Relaxed surfaces of Fe2Pd6Cu (Fmmm)

Miller indices refer to the conventional cell with roughly a = 4.0 Å, b = 11.1 Å, c = 11.9 Å. A slab's termination, or an adsorbate's site, needn't be the most stable one. Unless it was free, the lattice is the bulk crystal's, which may come from another functional.

A (010) slab (2 Cu, 4 Fe and 12 Pd atoms, net moment 17.5 μB), relaxed in r2SCAN:
18
Lattice="3.998 0 0 1.999 5.9761 0 0 0 22.9857" pbc="T T F"
Pd 0 0 7.141
Pd 1.999 2.018 7.224
Pd 3.998 3.958 7.224
Cu 1.999 0 8.826
Fe 3.998 1.89 8.807
Fe 1.999 4.086 8.807
Pd 0 0 10.535
Pd 1.999 2.022 10.473
Pd 3.998 3.955 10.473
Pd 1.999 0 12.451
Pd 3.998 2.022 12.513
Pd 1.999 3.955 12.513
Cu 0 0 14.16
Fe 1.999 1.89 14.179
Fe 3.998 4.086 14.179
Pd 1.999 0 15.844
Pd 3.998 2.018 15.762
Pd 1.999 3.958 15.762

A (133) slab (5 Cu, 10 Fe and 30 Pd atoms, net moment 44 μB), relaxed in r2SCAN:
45
Lattice="8.0154 0 0 -3.5285 7.1796 0 0 0 23.316" pbc="T T F"
Pd 2.074 2.037 7.231
Cu 0.953 4.387 7.245
Pd 3.567 4.438 7.237
Pd -2.989 6.876 7.213
Pd 4.951 1.906 7.297
Fe -0.472 2.082 7.344
Pd -1.657 4.361 7.266
Fe 2.48 6.702 7.26
Pd -0.111 6.754 7.32
Pd 7.058 0.592 9.353
Pd 0.587 2.977 9.425
Cu 5.978 2.955 9.435
Fe -0.558 5.253 9.355
Pd 2.025 5.41 9.382
Pd 1.91 0.462 9.539
Fe 4.475 0.628 9.455
Pd 3.367 2.904 9.523
Pd 4.884 5.3 9.554
Pd 0.539 6.293 11.535
Pd 5.609 1.506 11.585
Fe 4.497 3.801 11.617
Pd -0.937 3.939 11.576
Pd 0.374 1.435 11.731
Cu 2.991 1.47 11.658
Pd 3.391 6.181 11.74
Fe -2.043 6.319 11.699
Pd 1.916 3.827 11.781
Pd 2.615 0.036 13.793
Pd 4.072 2.478 13.777
Pd 5.585 4.82 13.762
Fe 1.508 2.312 13.861
Pd 0.429 4.709 13.934
Pd 1.867 7.142 13.891
Cu 4.492 7.164 13.881
Pd -1.075 2.348 13.963
Fe 3.012 4.867 13.961
Fe 6.455 0.858 15.972
Pd 1.032 1.034 16.019
Pd 2.565 3.365 15.996
Pd 4.111 5.759 16.05
Pd 3.909 0.903 16.085
Pd 5.443 3.244 16.103
Fe -0.026 3.418 16.056
Pd -1.112 5.682 16.079
Cu 1.501 5.732 16.071
